Relaxed structures from a DFT study of the aqueous oxidation of the Si-Si bond of SiH-Si across the dimer of a nine-atom cage cut from Si(100) and capped with H (a cluster model of silicon) by H2O2; 3 further explicit waters

They can include metastable forms and fragments. Learned potentials proposed many of the starting structures.

The reactants' complex (22 H, 5 O and 9 Si atoms, singlet), relaxed in B3LYP-D4 in a continuum of water:
36
pbc="F F F"
Si 3.799 1.012 1.495
Si 2.85 -1.037 0.828
Si 2.348 -0.889 -1.461
Si 0.663 0.753 -1.435
Si 1.858 2.778 -1.318
Si 2.409 2.837 0.965
Si 0.272 2.472 1.87
Si -0.401 0.557 0.676
Si 0.706 -1.206 1.771
O -1.033 -2.264 -1.132
O -1.755 -2.436 -2.369
O -3.003 -2.691 0.73
O -4.523 -0.515 -0.125
O -3.202 -0.175 -2.496
H 5.119 1.186 0.827
H 4.043 0.992 2.966
H 3.76 -2.162 1.182
H 1.892 -2.195 -2.004
H 3.52 -0.438 -2.262
H -0.272 0.687 -2.59
H 1.007 3.955 -1.653
H 3.042 2.791 -2.219
H 3.044 4.112 1.403
H 0.279 2.247 3.341
H -0.599 3.647 1.585
H -1.876 0.404 0.603
H 0.716 -1.007 3.246
H 0.106 -2.538 1.49
H -2.648 -2.625 1.631
H -2.249 -1.571 -2.46
H -3.461 -3.547 0.701
H -1.714 -2.483 -0.449
H -4.019 -1.273 0.249
H -4.349 0.22 0.484
H -3.689 -0.212 -1.633
H -2.641 0.614 -2.438

The products' complex (22 H, 5 O and 9 Si atoms, singlet), relaxed in B3LYP-D4 in a continuum of water:
36
pbc="F F F"
Si -2.803 -1.752 2.023
Si -1.396 0.118 2.25
Si -1.724 1.542 0.41
Si -1.08 0.28 -1.47
Si -2.689 -1.408 -1.794
Si -2.405 -2.891 0.004
Si -0.145 -3.52 -0.102
Si 1.067 -1.502 -0.045
Si 0.841 -0.584 2.11
O 1.329 3.568 -1.776
O 0.402 -0.436 -1.154
O 2.487 1.126 -2.373
O 2.159 3.24 0.828
O 3.957 1.358 -0.054
H -4.225 -1.309 2.067
H -2.579 -2.682 3.165
H -1.679 0.809 3.54
H -0.903 2.774 0.554
H -3.153 1.935 0.276
H -0.879 1.118 -2.68
H -4.047 -0.799 -1.803
H -2.478 -2.119 -3.085
H -3.313 -4.069 -0.101
H 0.119 -4.278 -1.356
H 0.25 -4.365 1.058
H 2.486 -1.676 -0.448
H 1.15 -1.625 3.129
H 1.757 0.57 2.317
H 0.363 3.532 -1.836
H 1.796 0.499 -2.085
H 1.482 2.813 1.375
H 2.059 2.009 -2.262
H 3.491 1.182 -0.91
H 1.53 3.508 -0.809
H 2.811 2.524 0.623
H 3.961 0.508 0.412

An intermediate (22 H, 5 O and 9 Si atoms, singlet), relaxed in B3LYP-D4 in a continuum of water:
36
pbc="F F F"
Si -4.113 -1.253 -0.39
Si -2.454 -0.665 -1.949
Si -1.995 1.604 -1.552
Si -0.897 1.507 0.531
Si -2.701 1.397 2.034
Si -3.355 -0.844 1.794
Si -1.217 -1.789 1.998
Si 0.284 -0.557 0.493
Si -0.422 -1.732 -1.422
O 1.784 0.35 -0.571
O 1.391 1.047 -1.782
O 5.304 0.638 0.343
O 4.008 -0.969 -1.055
O 3.297 2.061 0.728
H -4.452 -2.699 -0.528
H -5.359 -0.488 -0.688
H -2.931 -0.949 -3.335
H -3.265 2.384 -1.467
H -1.181 2.214 -2.638
H -0.028 2.7 0.748
H -3.755 2.403 1.717
H -2.28 1.629 3.446
H -4.398 -1.258 2.78
H -1.285 -3.273 1.796
H -0.829 -1.622 3.439
H 1.504 -0.853 1.31
H 0.497 -1.624 -2.597
H -0.627 -3.186 -1.172
H 1.448 0.352 -2.462
H 3.104 -0.547 -0.906
H 5.965 1.109 -0.195
H 4.842 -0.101 -0.266
H 3.956 -1.858 -0.672
H 4.509 1.312 0.565
H 3.021 2.104 1.657
H 2.632 1.455 0.269
